Relaxed structures: amorphous Sb10Ge9Se81

A learned potential made each cell by melting and quenching, and DFT then relaxed it at 0 K.

A cell of the glass, with its volume free (9 Ge, 10 Sb and 81 Se atoms), relaxed in r2SCAN+rVV10:
100
Lattice="14.4813 0 0 0 14.4813 0 0 0 14.4813" pbc="T T T"
Se 12.388 10.636 0.027
Sb 8.193 8.045 0.05
Se 2.658 12.349 0.067
Se 6.166 3.642 0.209
Se 11.55 14.102 0.256
Se 3.515 1.542 0.386
Se 1.609 7.062 0.725
Se 1.331 9.364 0.732
Se 8.481 0.759 0.801
Se 12.301 7.46 0.83
Se 4.817 12.596 0.885
Se 5.375 9.729 1.084
Se 6.137 7.373 1.425
Ge 7.247 2.451 2.029
Ge 14.176 6.583 2.077
Se 7.906 13.363 2.092
Se 13.841 4.242 2.249
Se 10.487 6.792 2.224
Se 0.111 13.144 2.554
Se 8.222 4.481 2.925
Se 3.823 9.632 2.921
Sb 10.12 12.161 2.965
Se 1.788 1.657 3.074
Se 8.572 10.009 3.11
Se 12.745 0.046 3.165
Sb 3.601 12.172 3.453
Se 5.778 1.539 3.61
Se 2.929 5.288 3.575
Se 0.06 11.05 3.59
Se 10.015 1.588 3.835
Ge 1.117 3.798 3.828
Se 10.124 8.405 3.897
Se 14.142 7.637 4.187
Se 5.94 12.511 4.689
Ge 9.325 3.59 4.885
Se 6.042 7.853 4.93
Se 1.786 0.519 5.144
Sb 5.767 3.791 5.115
Sb 2.086 7.249 5.062
Se 1.756 10.935 5.237
Se 13.099 0.551 5.537
Se 9.904 12.583 5.526
Se 11.036 5.069 5.594
Ge 10.746 0.321 5.709
Se 0.168 3.893 6.013
Se 3.92 0.713 6.081
Se 7.149 6.292 6.29
Se 5.003 9.22 6.534
Se 7.811 3.022 6.608
Se 6.409 11.056 6.552
Se 4.063 2.915 6.943
Se 1.351 5.665 6.999
Se 9.371 8.534 7.463
Sb 9.819 5.96 7.728
Se 10.145 1.266 7.811
Se 6.303 14.274 7.86
Sb 4.138 12.671 8.017
Se 11.365 9.644 8.123
Se 14.046 12.468 8.062
Se 0.967 0.012 8.334
Se 4.455 5.862 8.265
Se 1.044 10.739 8.299
Se 12.372 0.942 8.572
Se 12.316 6.695 8.679
Se 12.756 4.403 9.152
Se 9.05 12.319 9.325
Se 6.521 5.636 9.464
Se 5.335 11.135 9.787
Se 2.627 13.889 9.816
Se 6.379 0.696 10.01
Se 1.995 3.299 10.035
Ge 3.052 5.461 10.171
Se 1.11 6.87 10.361
Se 11.517 9.613 10.496
Se 11.179 3.588 10.715
Ge 0.238 4.7 10.709
Se 0.613 10.522 10.696
Se 7.752 8.847 10.764
Sb 11.915 13.903 10.757
Ge 8.143 13.862 10.926
Ge 9.467 10.699 10.997
Se 5.769 4.099 11.061
Se 9.559 7.201 11.533
Se 2.571 9.587 11.514
Se 9.891 0.781 11.678
Se 13.675 1.015 11.85
Se 4.081 11.381 11.757
Se 4.269 5.551 12.193
Se 6.402 8.888 12.645
Sb 11.708 5.139 12.801
Se 7.284 12.613 12.76
Se 14.245 4.458 13.004
Se 8.301 5.894 13
Se 9.348 11.548 13.205
Se 5.413 1.881 13.367
Se 14.192 9.57 13.458
Se 13.106 12.751 13.572
Se 2.06 0.178 13.804
Sb 13.067 1.741 14.294
Se 10.879 3.266 14.356

A cell of the glass, with its volume free (9 Ge, 10 Sb and 81 Se atoms), relaxed in r2SCAN+rVV10:
100
Lattice="14.5529 0 0 0 14.5529 0 0 0 14.5529" pbc="T T T"
Se 2.291 6.812 0.119
Se 11.612 10.135 0.235
Se 6.98 9.642 0.269
Se 12.703 5.213 0.558
Se 6.349 7.384 0.583
Ge 9.856 6.232 0.897
Se 0.372 14.103 0.893
Se 10.69 3.972 0.958
Sb 1.224 10.685 1.41
Se 8.606 12.52 1.363
Se 4.707 3.495 1.528
Se 3.994 1.227 1.928
Se 11.901 7.055 1.854
Se 12.319 11.546 2.055
Se 7.867 6.595 2.193
Ge 7.788 10.511 2.305
Se 2.316 7.265 2.42
Se 1.786 13.037 2.462
Se 3.157 9.442 2.693
Se 7.498 0.814 2.891
Se 8.2 3.096 3.003
Se 11.138 0.803 3.069
Se 0.337 2.634 3.085
Se 13.816 10.07 3.057
Se 9.458 9.261 3.481
Se 5.335 0.793 3.79
Sb 13.639 0.51 3.902
Se 6.151 10.871 4.002
Ge 10.109 2.534 4.345
Se 9.97 6.105 4.656
Se 9.932 11.214 4.723
Se 11.517 4.381 4.902
Se 5.694 3.803 5.032
Se 0.27 3.944 5.083
Se 2.26 5.066 5.29
Se 2.576 11.694 5.474
Se 6.428 6.037 5.58
Ge 7.773 11.235 5.726
Se 13.551 7.151 5.764
Se 12.039 8.957 5.959
Se 1.179 13.46 6.094
Se 13.169 1.291 6.329
Se 1.648 9.597 6.281
Se 13.351 10.903 6.256
Se 3.792 3.586 6.371
Se 3.702 8.503 6.424
Sb 11.03 14.324 6.384
Se 9.36 1.736 6.455
Se 8.512 5.868 6.573
Se 7.504 13.397 6.623
Se 4.352 0.409 7.114
Se 7.278 9.571 7.362
Sb 5.272 12.638 7.736
Se 13.364 6.012 7.775
Se 2.238 14.447 8.005
Se 13.506 11.162 8.592
Se 4.109 8.539 8.755
Se 1.38 3.297 9.006
Se 0.56 7.1 8.993
Se 11.148 14.189 8.985
Sb 4.491 5.931 9.068
Se 11.316 11.851 9.09
Se 7.269 2.678 9.299
Sb 8.256 10.62 9.549
Se 11.092 2.913 9.643
Se 9.948 8.623 9.631
Se 6.898 6.611 9.73
Se 10.303 5.107 9.838
Se 2.943 11.259 9.985
Se 6.191 13.34 10.124
Se 5.13 3.092 10.19
Ge 1.183 5.264 10.349
Se 14.44 14.387 10.348
Ge 8.041 4.653 10.407
Ge 1.24 1.758 10.82
Se 3.38 0.666 11.026
Ge 5.041 11.55 11.138
Se 6.448 9.661 11.218
Se 3.199 5.96 11.406
Se 11.41 9.388 11.367
Sb 1.746 13.135 11.679
Se 11.545 2.238 11.847
Se 14.023 4.8 11.881
Sb 1.545 9.264 11.948
Sb 9.676 0.436 11.99
Se 0.063 11.314 12.512
Ge 5.807 2.99 12.574
Se 11.709 7.417 12.612
Se 7.788 4.27 12.748
Se 0.549 2.881 12.822
Se 9.453 7.087 13.248
Se 6.265 0.741 13.29
Se 4.173 11.957 13.343
Se 11.384 13.519 13.27
Se 3.603 9.681 13.616
Sb 9.743 11.547 13.715
Se 1.856 0.26 13.795
Se 3.993 3.867 13.898
Se 0.318 7.956 13.987
Se 8.403 1.064 14.169

A cell of the glass, with its volume free (9 Ge, 10 Sb and 81 Se atoms), relaxed in r2SCAN+rVV10:
100
Lattice="14.6762 0 0 0 14.6762 0 0 0 14.6762" pbc="T T T"
Se 0.777 7.309 0.354
Se 4.874 7.451 0.549
Se 1.177 12.775 0.546
Se 11.123 1.483 0.824
Se 10.834 7.559 0.856
Se 4.915 0.833 1.042
Sb 7.134 2.222 1.063
Se 4.273 9.6 1.265
Se 0.499 10.697 1.284
Se 8.696 7.042 1.47
Se 3.836 4.055 1.848
Se 12.921 5.336 1.884
Se 9.599 0.177 2.085
Se 6.333 10.146 2.413
Se 11.878 10.736 2.67
Sb 3.901 6.568 2.831
Se 12.524 12.975 2.906
Se 0.193 4.535 3.105
Se 3.285 12.623 3.064
Se 2.573 2.946 3.42
Se 9.323 4.015 3.478
Sb 4.46 0.387 3.579
Ge 11.66 4.252 3.57
Se 6.34 6.303 3.733
Ge 5.305 11.737 3.835
Se 12.37 2.014 3.891
Se 6.673 13.688 4.064
Sb 9.822 1.589 4.329
Se 6.486 2.418 4.313
Se 9.209 8.846 4.341
Se 0.171 8.085 4.416
Se 14.374 12.958 4.379
Ge 10.752 10.546 4.786
Ge 5.754 4.452 5.12
Ge 14.375 5.827 5.126
Se 9.455 12.478 5.254
Se 3.368 4.887 5.427
Se 12.043 5.597 5.491
Se 2.125 8.741 5.536
Se 5.219 10.714 5.97
Se 1.775 0.831 6.233
Ge 12.984 12.593 6.283
Se 10.995 13.931 6.324
Sb 8.546 7.561 6.529
Se 12.28 10.345 6.587
Se 1.365 10.408 6.999
Se 0.787 5.097 7.135
Se 4.143 12.463 7.108
Se 4.362 6.355 7.171
Sb 5.851 14.449 7.154
Se 12.963 2.199 7.252
Se 3.311 2.163 7.411
Se 6.173 4.821 7.447
Se 10.817 7.46 7.785
Ge 0.027 0.724 7.893
Se 7.803 9.454 8.109
Se 7.783 13.048 8.256
Se 14.151 13.1 8.254
Se 10.189 4.104 8.555
Se 13.91 5.783 8.754
Se 4.165 0.649 9.034
Se 1.005 9.431 9.109
Sb 12.61 3.56 9.436
Se 4.685 9.442 9.481
Se 7.146 2.051 9.798
Sb 9.645 8.578 9.808
Se 10.51 0.377 10.005
Se 0.645 1.364 10.098
Ge 9.396 2.592 10.165
Se 4.829 7.25 10.346
Se 2.739 10.323 10.445
Sb 7.706 14.173 10.55
Se 8.368 6.386 10.563
Se 1.628 14.015 10.828
Se 5.27 13.074 10.874
Se 11.706 6.694 11.377
Se 7.602 10.545 11.541
Se 13.479 8.097 11.571
Se 14.599 12.661 11.716
Se 6.615 7.231 11.882
Se 9.038 12.191 12.072
Se 11.402 0.064 12.156
Se 10.04 3.52 12.256
Sb 0.742 6.241 12.632
Se 3.138 2.894 12.812
Se 13.548 4.447 12.906
Se 4.638 13.84 12.943
Se 12.629 9.764 13.325
Se 5.856 10.378 13.323
Ge 9.941 1.454 13.44
Se 1.162 1.538 13.454
Se 7.742 0.67 13.595
Se 10.515 9.084 13.602
Se 14.045 13.447 13.851
Se 2.764 4.798 13.979
Se 1.539 9.389 14.225
Se 6.387 4.401 14.372
Se 8.537 5.282 14.439
Se 5.973 12.384 14.374
Se 14.552 3.06 14.588

A cell of the glass, with its volume free (9 Ge, 10 Sb and 81 Se atoms), relaxed in r2SCAN+rVV10:
100
Lattice="14.5 0 0 0 14.5 0 0 0 14.5" pbc="T T T"
Ge 4.981 11.606 0.003
Se 7.544 2.541 0.47
Se 5.308 5.942 0.514
Se 5.252 2.057 0.569
Se 2.058 3.731 0.603
Se 4.223 9.406 0.564
Se 9.742 11.783 0.98
Se 10.516 5.009 1.191
Se 13.275 2.482 1.328
Se 0.459 13.74 1.521
Se 14.371 9.846 1.64
Se 11.488 13.264 1.758
Se 8.38 8.172 1.895
Se 13.628 6.431 1.975
Sb 10.951 7.603 2.114
Se 5.656 12.5 2.116
Sb 7.596 4.455 2.303
Se 10.236 0.561 2.446
Se 2.551 7.405 2.68
Sb 0.511 1.392 2.945
Sb 12.372 4.284 2.928
Sb 6.142 10.116 3.009
Se 1.524 10.628 3.161
Se 5.271 3.387 3.298
Se 11.657 9.886 3.303
Se 0.486 12.667 3.698
Se 9.2 3.477 4.179
Sb 0.487 6.977 4.174
Se 1.157 4.425 4.296
Se 8.058 11.292 4.328
Se 4.022 7.574 4.529
Se 7.244 0.203 4.588
Se 10.644 6.663 4.698
Se 9.556 14.407 4.665
Se 13.089 0.912 4.757
Se 4.419 9.86 4.954
Ge 10.837 8.943 5.292
Ge 7.69 2.331 5.577
Se 5.72 3.866 5.603
Sb 12.131 12.028 5.949
Se 8.678 9.801 6.016
Se 7.364 5.684 6.154
Se 2.147 1.531 6.319
Ge 0.029 0.375 6.579
Se 1.015 3.594 6.572
Se 11.706 3.981 6.782
Se 0.021 12.479 6.867
Se 4.098 13.188 6.919
Se 6.086 7.411 7.044
Se 12.39 9.637 6.962
Se 14.194 6.476 7.526
Se 2.287 9.354 7.527
Se 8.444 2.042 7.799
Se 11.601 1.903 7.87
Se 10.735 13.163 7.901
Se 5.942 14.23 7.95
Se 10.757 5.557 8.237
Se 3.236 5.623 8.337
Se 13.78 1.425 8.608
Ge 1.593 7.368 8.65
Se 2.606 13.015 8.727
Sb 6.556 3.415 9.006
Se 5.145 6.774 9.098
Se 9.543 8.493 9.056
Se 4.845 1.385 9.225
Ge 2.31 10.723 9.47
Se 5.75 10.829 9.536
Sb 12.794 6.755 9.716
Se 11.131 11.855 9.794
Se 9.117 10.691 9.932
Se 14.179 13.095 10.222
Se 8.026 13.831 10.518
Se 8.429 7.176 10.644
Se 13.212 4.331 10.682
Se 0.241 10.797 10.676
Se 0.9 7.652 10.834
Sb 10.11 3.636 10.905
Se 4.041 9.965 10.925
Ge 6.178 12.513 11.181
Se 2.472 2.778 11.307
Se 7.527 3.129 11.336
Se 1.107 14.426 11.54
Se 3.91 4.571 11.838
Se 4.567 14.099 11.935
Se 10.048 6.08 11.992
Se 11.012 0.424 12.348
Se 9.069 13.71 12.712
Se 13.882 4.925 12.863
Ge 0.914 3.13 13.088
Se 6.878 11.311 13.107
Se 14.357 0.983 13.288
Se 10.685 2.592 13.255
Se 3.266 12.856 13.486
Se 7.325 5.903 13.626
Se 2.439 8.899 13.564
Se 10.539 10.612 13.656
Ge 4.218 4.024 14.131
Se 7.967 8.117 14.115
Se 0.782 10.464 14.067
Se 11.882 8.775 14.329

A cell of the glass, with its volume free (9 Ge, 10 Sb and 81 Se atoms), relaxed in r2SCAN+rVV10:
100
Lattice="14.582 0 0 0 14.582 0 0 0 14.582" pbc="T T T"
Sb 4.552 0.571 0.184
Se 4.148 3.225 0.213
Se 4.848 11.709 0.341
Se 2.301 6.36 0.515
Se 10.022 5.781 0.568
Sb 0.543 4.489 0.867
Sb 4.257 9.231 0.989
Se 8.236 2.028 1.068
Se 2.311 14.524 1.382
Se 13.112 2.005 1.638
Se 7.979 6.172 1.634
Se 13.337 12.851 1.919
Se 13.478 7.571 2.023
Se 2.028 9.984 2.109
Sb 6.774 3.899 2.223
Se 11.969 0.11 2.396
Se 7.328 12.745 2.564
Sb 1.45 7.514 2.749
Se 1.929 3.411 2.942
Se 5.929 9.088 2.998
Se 13.079 9.654 3.069
Ge 14.423 2.529 3.598
Se 9.354 13.167 3.682
Se 5.385 1.303 4.135
Se 8.61 3.929 4.148
Se 12.957 4.345 4.081
Se 10.418 11.132 4.104
Se 3.886 12.274 4.191
Se 5.418 6.358 4.333
Ge 5.897 13.549 4.304
Se 8.657 1.635 4.549
Se 10.885 7.033 4.832
Ge 4.747 10.13 4.794
Se 2.602 0.954 4.91
Se 14.407 9.627 4.984
Se 0.131 0.776 5.142
Se 14.433 5.706 5.318
Se 4.835 4.357 5.499
Se 10.881 1.953 5.589
Se 2.968 8.881 5.69
Se 11.668 14.441 5.875
Se 9.199 8.185 5.996
Se 10.005 10.369 6.297
Ge 12.637 6.769 6.434
Se 6.89 13.351 6.414
Se 6.259 9.799 6.615
Sb 6.789 1.396 6.708
Sb 5.026 7.508 6.809
Se 6.76 4.228 6.851
Se 13.404 8.934 7.065
Se 2.848 0.233 7.167
Se 2.75 12.366 7.263
Se 12.888 12.139 7.89
Se 13.117 3.509 8.025
Se 2.07 4.742 7.965
Se 10.982 13.455 8.007
Se 4.577 1.607 8.226
Se 12.008 5.54 8.421
Se 1.413 6.999 8.364
Se 9.431 3.332 8.509
Se 8.551 1.154 8.672
Se 14.342 13.764 8.907
Se 7.107 7.419 9.217
Se 3.145 8.383 9.216
Se 0.512 3.616 9.289
Se 5.172 4.065 9.293
Se 1.635 12.492 9.363
Se 7.801 12.482 9.372
Ge 6.901 5.476 10.367
Se 10.271 10.301 10.445
Se 5.802 13.202 10.377
Se 12.929 8.221 10.466
Se 8.981 4.264 10.612
Se 3.484 3.783 11.028
Se 4.967 11.106 11.004
Sb 12.748 10.739 11.132
Ge 9.248 12.274 11.246
Se 3.426 8.072 11.547
Se 10.896 14.008 11.521
Sb 0.279 7.091 11.816
Se 12.624 4.861 11.995
Se 6.588 1.653 12.281
Se 1.614 9.279 12.466
Se 3.43 14.495 12.498
Se 13.481 2.781 12.741
Ge 5.142 3.532 12.67
Se 6.278 5.602 12.689
Se 14.388 13.897 12.816
Se 9.729 6.971 13.105
Ge 6.179 10.983 13.061
Se 1.158 3.143 13.289
Se 8.074 12.383 13.33
Se 8.441 2.606 13.403
Se 6.754 8.75 13.665
Se 12.487 10.499 13.731
Se 13.211 6.369 13.759
Se 9.141 9.068 13.831
Se 10.879 14.257 13.87
Sb 1.956 12.903 13.956
Ge 12.788 12.815 14.17

A cell of the glass, with its volume free (9 Ge, 10 Sb and 81 Se atoms), relaxed in r2SCAN+rVV10:
100
Lattice="14.5271 0 0 0 14.5271 0 0 0 14.5271" pbc="T T T"
Se 9.95 10.486 0.068
Se 10.334 3.392 0.327
Se 9.013 6.929 0.412
Se 2.965 10.594 0.37
Se 13.738 2.428 0.517
Se 2.599 1.342 0.641
Sb 3.575 3.79 0.696
Ge 13.102 12.199 0.89
Se 5.365 6.526 1.181
Se 0.78 6.021 1.329
Se 5.382 13.07 1.347
Sb 7.461 4.981 1.35
Se 8.727 12.018 1.39
Se 0.66 13.288 1.353
Se 13.042 10.03 1.776
Se 2.495 8.822 1.865
Ge 13.748 0.55 2.013
Se 11.721 13.839 2.012
Ge 4.181 0.418 2.138
Se 7.756 1.112 2.392
Se 5.697 2.228 2.718
Se 0.527 3.929 2.813
Se 5.897 10.051 2.861
Se 8.084 10.989 3.35
Se 11.166 6.239 3.58
Se 9.956 8.255 3.563
Se 1.996 10.228 3.781
Se 7.411 5.261 3.949
Se 14.187 1.742 3.985
Se 3.095 13.907 3.995
Sb 13.566 11.016 4.121
Se 10.571 2.627 4.185
Se 8.769 1.155 4.503
Se 14.262 5.323 4.528
Se 5.874 8.487 4.559
Ge 9.624 4.784 4.652
Se 3.206 6.543 4.776
Se 11.051 11.621 4.803
Se 13.377 8.744 5.373
Se 4.843 14.124 5.559
Se 14.204 13.906 5.701
Sb 10.864 9.274 5.839
Se 1.633 5.231 5.905
Sb 2.327 8.814 5.97
Se 11.988 14.336 6.318
Se 4.295 3.192 6.398
Se 4.822 9.529 6.418
Se 2.216 11.7 6.54
Se 8.006 11.975 6.617
Se 6.586 3.44 6.911
Se 9.66 4.781 7.048
Se 3.898 1.012 7.163
Se 0.209 12.327 7.46
Se 12.305 1.768 7.639
Se 8.798 6.892 7.587
Se 9.273 0.733 7.722
Se 7.316 13.904 7.795
Sb 6.191 6.385 7.982
Se 13.296 6.586 7.962
Se 7.542 10.229 8.128
Se 2.862 6.801 8.913
Se 11.063 11.815 9.023
Se 6.568 4.122 9.181
Se 12.294 8.212 9.296
Se 0.773 3.846 9.366
Se 13.097 4.686 9.372
Se 3.16 10.196 9.43
Se 12.547 0.708 9.742
Ge 9.164 10.694 9.852
Se 4.474 12.122 9.928
Sb 10.137 14.113 9.914
Se 2.744 13.726 10.038
Se 6.399 7.959 10.102
Ge 4.066 8.226 10.433
Se 2.03 5.32 10.645
Se 10.371 3.144 10.934
Se 6.575 0.897 11
Se 13.888 8.486 11.034
Sb 4.214 2.037 11.138
Se 9.592 8.82 11.28
Se 7.987 12.064 11.411
Se 8.902 4.843 11.673
Se 2.711 0.163 12.208
Se 0.433 12.165 12.419
Se 3.543 7.453 12.613
Ge 8.387 10.19 12.826
Se 13.241 1.574 12.914
Se 1.713 10.265 12.909
Ge 10.889 2.017 13.014
Se 5.059 3.634 13.084
Se 12.786 8.141 13.053
Se 12.731 11.812 13.079
Sb 6.094 7.125 13.233
Se 9.696 14.523 13.261
Se 12.564 5.822 13.387
Sb 7.349 1.213 13.476
Se 6.193 9.699 13.534
Ge 10.232 5.409 13.58
Se 5.832 13.648 13.644
Se 1.476 4.846 14.006
